Relaxed structures from a DFT study of HfCl4 adsorbed on amorphous Al2O3 with 7.2 OH per nm²

They can include metastable forms and reference structures, such as a clean host or a free molecule. Learned potentials proposed many of the starting structures, and made any amorphous part.

A slab (Al36Cl4H14HfO61), relaxed in r2SCAN+rVV10 with the first 52 atoms held:
116
Lattice="10.3634 0 0 -0.0736 10.699 0 0 0 33" pbc="T T F"
H 0.559 4.656 5
H 9.607 0.713 5.199
H 5.632 10.403 5.731
O 0.467 5.129 5.829
O 9.748 10.666 5.761
H 9.216 6.821 6.071
O 5.081 10.394 6.52
H 5.85 3.325 6.611
H 1.074 0.032 6.696
O 8.667 6.339 6.703
O 9.895 2.857 6.856
O 7.309 9.059 6.923
O 7.394 1.112 7.008
O 5.21 2.731 7.013
O 2.407 3.369 7.13
Al 9.449 4.684 7.081
Al 1.776 5.05 7.104
O 2.843 6.349 7.106
Al 8.641 10.293 7.097
O 1.708 0.529 7.281
Al 1.059 2.227 7.485
Al 5.694 1.061 7.626
O 7.882 4.029 7.639
O 9.609 8.793 7.656
Al 5.698 9.097 7.78
Al 8.473 2.212 7.85
Al 8.071 7.673 7.858
O 3.776 9.044 8.201
Al 3.864 3.176 8.336
O 0.419 4.942 8.326
O 9.387 0.712 8.424
Al 3.141 7.388 8.432
O 4.031 1.361 8.509
O 6.329 7.542 8.528
Al 2.936 10.63 8.5
O 5.972 10.427 8.972
Al 6.879 4.149 9.114
O 0.801 2.328 9.245
O 5.134 4.168 9.174
Al 10.305 8.272 9.16
O 1.593 7.613 9.329
O 9.011 7.104 9.36
O 7.605 2.534 9.503
O 2.728 4.054 9.619
Al 0.226 0.58 9.739
O 4.096 6.629 9.674
Al 0.954 4.024 9.782
O 1.936 10.629 9.955
O 7.274 5.504 10.122
Al 5.875 6.843 10.183
O 9.971 9.604 10.252
Al 4.009 4.947 10.604
Al 5.89 10.134 10.643
Al 8.886 5.938 10.709
O 10.043 4.55 10.927
Al 8.04 1.824 11.096
Al 2.019 7.255 11.079
O 9.738 1.284 11.214
O 6.371 8.458 11.197
O 4.391 10.563 11.5
O 6.878 0.588 11.571
O 2.491 5.628 11.609
O 5.234 5.97 11.611
O 0.289 7.421 11.635
O 4.541 3.543 11.729
Al 2.559 10.392 11.682
Al 10.12 9.135 11.896
O 2.753 8.536 12.047
O 2.298 1.457 12.32
O 7.716 3.103 12.279
O 8.603 5.908 12.527
O 0.912 10.232 12.522
Al 0.402 1.218 12.73
Al 3.555 2.53 12.759
Al 6.041 3.334 12.764
Al 9.645 4.34 12.78
Al 7.087 8.492 12.87
O 8.838 8.581 12.937
Al 5.381 0.221 13.046
O 0.051 2.856 13.319
Al 5.143 6.153 13.314
Al 2.259 5.417 13.374
Al 9.971 7.014 13.362
O 5.104 1.907 13.482
O 0.537 5.472 13.494
O 2.88 3.791 13.835
O 6.503 7.151 13.822
O 6.663 9.987 13.766
O 6.037 4.703 13.862
O 3.521 6.605 13.859
Al 2.853 8.355 13.936
O 3.923 9.998 13.898
O 9.523 0.745 14.053
O 1.006 7.982 14.138
Al 7.544 5.66 14.304
O 8.742 4.268 14.535
Al 9.201 2.462 14.659
H 2.527 3.618 14.73
Al 8.069 10.579 14.715
O 8.995 6.742 14.931
H 3.917 10.034 14.876
H 0.868 8.133 15.088
O 7.653 1.573 15.264
H 8.734 7.604 15.366
O 3.005 8.679 15.667
O 8.364 9.27 15.794
H 6.974 1.911 15.852
O 9.989 2.956 16.184
Cl 1.816 5.039 16.252
H 2.857 8.013 16.34
Hf 9.689 5.104 16.467
Cl 7.125 5.463 16.627
H 8.88 9.273 16.604
H 10.236 2.459 16.967
Cl 10.24 7.292 17.469
Cl 9.501 4.31 18.688

A slab (Al36Cl4H14HfO61), relaxed in r2SCAN+rVV10 with the first 52 atoms held:
116
Lattice="10.3634 0 0 -0.0736 10.699 0 0 0 33" pbc="T T F"
H 0.559 4.656 5
H 9.607 0.713 5.199
H 5.632 10.403 5.731
O 0.467 5.129 5.829
O 9.748 10.666 5.761
H 9.216 6.821 6.071
O 5.081 10.394 6.52
H 5.85 3.325 6.611
H 1.074 0.032 6.696
O 8.667 6.339 6.703
O 9.895 2.857 6.856
O 7.309 9.059 6.923
O 7.394 1.112 7.008
O 5.21 2.731 7.013
O 2.407 3.369 7.13
Al 9.449 4.684 7.081
Al 1.776 5.05 7.104
O 2.843 6.349 7.106
Al 8.641 10.293 7.097
O 1.708 0.529 7.281
Al 1.059 2.227 7.485
Al 5.694 1.061 7.626
O 7.882 4.029 7.639
O 9.609 8.793 7.656
Al 5.698 9.097 7.78
Al 8.473 2.212 7.85
Al 8.071 7.673 7.858
O 3.776 9.044 8.201
Al 3.864 3.176 8.336
O 0.419 4.942 8.326
O 9.387 0.712 8.424
Al 3.141 7.388 8.432
O 4.031 1.361 8.509
O 6.329 7.542 8.528
Al 2.936 10.63 8.5
O 5.972 10.427 8.972
Al 6.879 4.149 9.114
O 0.801 2.328 9.245
O 5.134 4.168 9.174
Al 10.305 8.272 9.16
O 1.593 7.613 9.329
O 9.011 7.104 9.36
O 7.605 2.534 9.503
O 2.728 4.054 9.619
Al 0.226 0.58 9.739
O 4.096 6.629 9.674
Al 0.954 4.024 9.782
O 1.936 10.629 9.955
O 7.274 5.504 10.122
Al 5.875 6.843 10.183
O 9.971 9.604 10.252
Al 4.009 4.947 10.604
Al 5.894 10.134 10.646
Al 8.887 5.938 10.712
O 10.026 4.529 10.921
Al 8.045 1.821 11.09
Al 2.008 7.245 11.076
O 9.746 1.293 11.218
O 6.373 8.457 11.2
O 4.392 10.545 11.508
O 6.882 0.594 11.564
O 2.492 5.632 11.604
O 5.237 5.97 11.607
O 0.27 7.405 11.619
O 4.552 3.548 11.74
Al 2.554 10.371 11.681
Al 10.108 9.115 11.893
O 2.748 8.521 12.049
O 2.301 1.418 12.312
O 7.746 3.097 12.29
O 8.582 5.894 12.53
O 0.898 10.208 12.525
Al 0.397 1.191 12.729
Al 3.547 2.52 12.737
Al 6.053 3.314 12.767
Al 9.613 4.311 12.774
Al 7.08 8.482 12.877
O 8.832 8.565 12.941
Al 5.359 0.205 13.062
Al 5.151 6.139 13.309
O 0.113 2.848 13.358
Al 2.242 5.402 13.378
O 0.515 5.452 13.439
Al 9.958 6.989 13.359
O 5.095 1.899 13.477
O 2.63 3.687 13.73
O 6.501 7.141 13.833
O 6.658 9.986 13.765
H 1.72 3.318 13.898
O 6.038 4.687 13.855
O 3.526 6.563 13.859
Al 2.854 8.322 13.932
O 3.916 9.972 13.912
O 9.5 0.755 14.037
O 1.005 7.955 14.121
Al 7.545 5.642 14.312
O 8.74 4.241 14.532
Al 9.21 2.456 14.697
Al 8.061 10.576 14.72
O 8.999 6.722 14.946
H 3.905 10.003 14.89
H 0.875 8.115 15.07
O 7.667 1.559 15.313
H 8.734 7.588 15.37
O 2.992 8.631 15.667
O 8.379 9.256 15.775
H 7.002 1.891 15.92
O 10.03 2.957 16.196
Cl 1.709 5.271 16.192
H 2.878 7.94 16.321
Hf 9.652 5.105 16.535
Cl 7.083 5.407 16.614
H 8.812 9.236 16.632
H 10.247 2.463 16.991
Cl 9.954 7.263 17.663
Cl 9.48 4.199 18.72

A slab (Al36Cl4H14HfO61), relaxed in r2SCAN+rVV10 with the first 52 atoms held:
116
Lattice="10.3634 0 0 -0.0736 10.699 0 0 0 33" pbc="T T F"
H 0.559 4.656 5
H 9.607 0.713 5.199
H 5.632 10.403 5.731
O 0.467 5.129 5.829
O 9.748 10.666 5.761
H 9.216 6.821 6.071
O 5.081 10.394 6.52
H 5.85 3.325 6.611
H 1.074 0.032 6.696
O 8.667 6.339 6.703
O 9.895 2.857 6.856
O 7.309 9.059 6.923
O 7.394 1.112 7.008
O 5.21 2.731 7.013
O 2.407 3.369 7.13
Al 9.449 4.684 7.081
Al 1.776 5.05 7.104
O 2.843 6.349 7.106
Al 8.641 10.293 7.097
O 1.708 0.529 7.281
Al 1.059 2.227 7.485
Al 5.694 1.061 7.626
O 7.882 4.029 7.639
O 9.609 8.793 7.656
Al 5.698 9.097 7.78
Al 8.473 2.212 7.85
Al 8.071 7.673 7.858
O 3.776 9.044 8.201
Al 3.864 3.176 8.336
O 0.419 4.942 8.326
O 9.387 0.712 8.424
Al 3.141 7.388 8.432
O 4.031 1.361 8.509
O 6.329 7.542 8.528
Al 2.936 10.63 8.5
O 5.972 10.427 8.972
Al 6.879 4.149 9.114
O 0.801 2.328 9.245
O 5.134 4.168 9.174
Al 10.305 8.272 9.16
O 1.593 7.613 9.329
O 9.011 7.104 9.36
O 7.605 2.534 9.503
O 2.728 4.054 9.619
Al 0.226 0.58 9.739
O 4.096 6.629 9.674
Al 0.954 4.024 9.782
O 1.936 10.629 9.955
O 7.274 5.504 10.122
Al 5.875 6.843 10.183
O 9.971 9.604 10.252
Al 4.009 4.947 10.604
Al 5.892 10.119 10.638
Al 8.886 5.949 10.689
O 10.026 4.549 10.918
Al 8.026 1.81 11.084
Al 2.007 7.242 11.088
O 9.747 1.303 11.229
O 6.387 8.461 11.208
O 4.402 10.556 11.487
O 6.893 0.553 11.574
O 2.478 5.617 11.612
O 5.248 5.967 11.605
O 0.282 7.408 11.652
Al 2.578 10.395 11.672
O 4.46 3.603 11.838
Al 10.126 9.112 11.891
O 2.759 8.527 12.037
O 7.644 3.127 12.174
O 2.313 1.458 12.282
O 8.598 5.943 12.493
O 0.916 10.209 12.523
Al 0.443 1.176 12.721
Al 9.608 4.371 12.742
Al 6.013 3.358 12.778
Al 3.496 2.564 12.903
Al 7.102 8.546 12.891
Al 5.401 0.236 13.028
O 8.853 8.614 12.963
O 0.254 2.923 13.231
Al 5.153 6.166 13.307
Al 2.264 5.364 13.39
O 5.109 1.911 13.481
O 0.524 5.466 13.485
Al 9.983 7.027 13.452
H 1.127 3.261 13.595
O 3.526 6.565 13.848
O 6.505 7.178 13.8
O 6.706 10.053 13.812
O 6.069 4.745 13.889
Al 2.896 8.329 13.916
O 4.007 9.919 13.871
O 9.467 0.94 13.989
O 2.615 3.707 13.983
Al 7.64 5.665 14.091
O 1.03 7.997 14.152
O 8.633 4.151 14.318
Al 8.101 10.682 14.74
Al 9.221 2.56 14.799
H 3.995 9.998 14.845
O 8.879 6.736 14.935
H 0.944 8.221 15.09
Cl 2.026 0.954 15.386
H 8.618 7.584 15.353
O 7.791 1.61 15.531
O 3.058 8.595 15.661
O 8.54 9.397 15.81
H 7.005 1.933 15.987
O 0.101 3.107 15.994
Hf 2.296 3.168 16.284
H 10.182 3.991 16.275
H 3.079 7.843 16.255
Cl 4.683 3.179 16.449
Cl 1.876 5.546 16.436
H 8.974 9.575 16.645
Cl 1.979 2.677 18.541
